Relaxed structures: Ge/Si0.09375Ge0.875Sn0.03125 on Ge(001)

Each layer is strained to the substrate's lattice, and an alloy is one quasirandom cell.

A superlattice of the two layers (Ge90Si5Sn), relaxed in r2SCAN:
96
Lattice="7.9903 0 0 0 7.9903 0 0 0 33.9348" pbc="T T T"
Ge 7.981 0 0.685
Ge 4 4 0.682
Ge 7.986 3.997 0.704
Ge 4.006 7.987 0.677
Ge 2.003 3.997 2.104
Ge 5.988 3.997 2.112
Ge 2 7.989 2.09
Ge 5.991 7.989 2.109
Ge 2.001 1.995 3.515
Ge 5.99 1.998 3.523
Ge 2 5.996 3.518
Ge 5.991 5.994 3.526
Ge 0.002 1.997 4.933
Ge 3.994 1.996 4.938
Ge 0.002 5.994 4.936
Ge 3.994 5.995 4.939
Ge 0.001 0.001 6.352
Ge 3.995 0 6.354
Ge 0.001 3.995 6.351
Ge 3.994 3.995 6.352
Ge 1.998 0 7.768
Ge 5.993 0 7.769
Ge 1.998 3.995 7.767
Ge 5.993 3.995 7.767
Ge 1.998 1.998 9.182
Ge 5.992 1.997 9.185
Ge 1.998 5.992 9.182
Ge 5.992 5.993 9.184
Ge 0.002 1.996 10.597
Ge 3.993 1.998 10.601
Ge 0.002 5.994 10.597
Ge 3.993 5.991 10.601
Ge 0.004 0 12.014
Ge 3.991 0 12.015
Ge 0.002 3.995 12.007
Ge 3.993 3.995 12.02
Ge 1.997 0 13.438
Ge 5.993 0 13.421
Ge 1.99 3.995 13.432
Ge 6 3.995 13.424
Ge 5.998 1.997 14.834
Ge 5.999 5.993 14.834
Ge 1.992 2.001 14.853
Ge 1.991 5.988 14.853
Ge 4.005 2.007 16.247
Ge 4.005 5.983 16.246
Ge 7.98 1.977 16.273
Ge 7.98 6.011 16.273
Ge 4.007 7.989 17.636
Si 7.978 7.988 17.64
Ge 4.026 3.995 17.682
Ge 7.96 3.996 17.685
Ge 1.971 7.989 18.994
Ge 6.019 7.989 19.044
Ge 1.998 3.996 19.07
Si 5.992 3.996 19.076
Ge 1.994 1.965 20.437
Ge 1.996 6.025 20.442
Ge 5.996 2.019 20.453
Ge 5.994 5.971 20.458
Ge 0.015 1.98 21.863
Ge 3.98 1.976 21.859
Ge 0.015 6.009 21.865
Ge 3.98 6.013 21.872
Ge 0.086 3.994 23.231
Ge 3.906 3.987 23.242
Ge 3.998 0.007 23.324
Ge 7.987 0.001 23.315
Ge 1.993 0.005 24.741
Ge 1.986 3.988 24.737
Sn 5.999 3.988 24.745
Ge 5.998 0.006 24.751
Ge 1.965 1.995 26.183
Ge 1.992 5.993 26.157
Ge 5.998 6.083 26.237
Ge 6.027 1.906 26.264
Si 0.015 1.957 27.62
Ge 3.98 1.983 27.599
Ge 0.017 6.034 27.621
Ge 3.979 6.009 27.599
Si 0.026 0.028 28.992
Ge 3.968 0.002 29.02
Ge 4.021 3.995 29.004
Ge 7.966 3.966 28.98
Ge 1.961 0.007 30.412
Ge 6.027 0.007 30.362
Ge 1.992 3.991 30.39
Si 6 3.991 30.38
Ge 1.992 2.005 31.818
Ge 6 2.025 31.771
Ge 1.985 5.988 31.806
Ge 6.007 5.969 31.759
Ge 4.007 2.001 33.204
Ge 7.98 2.009 33.218
Ge 4.007 5.991 33.188
Ge 7.98 5.984 33.216
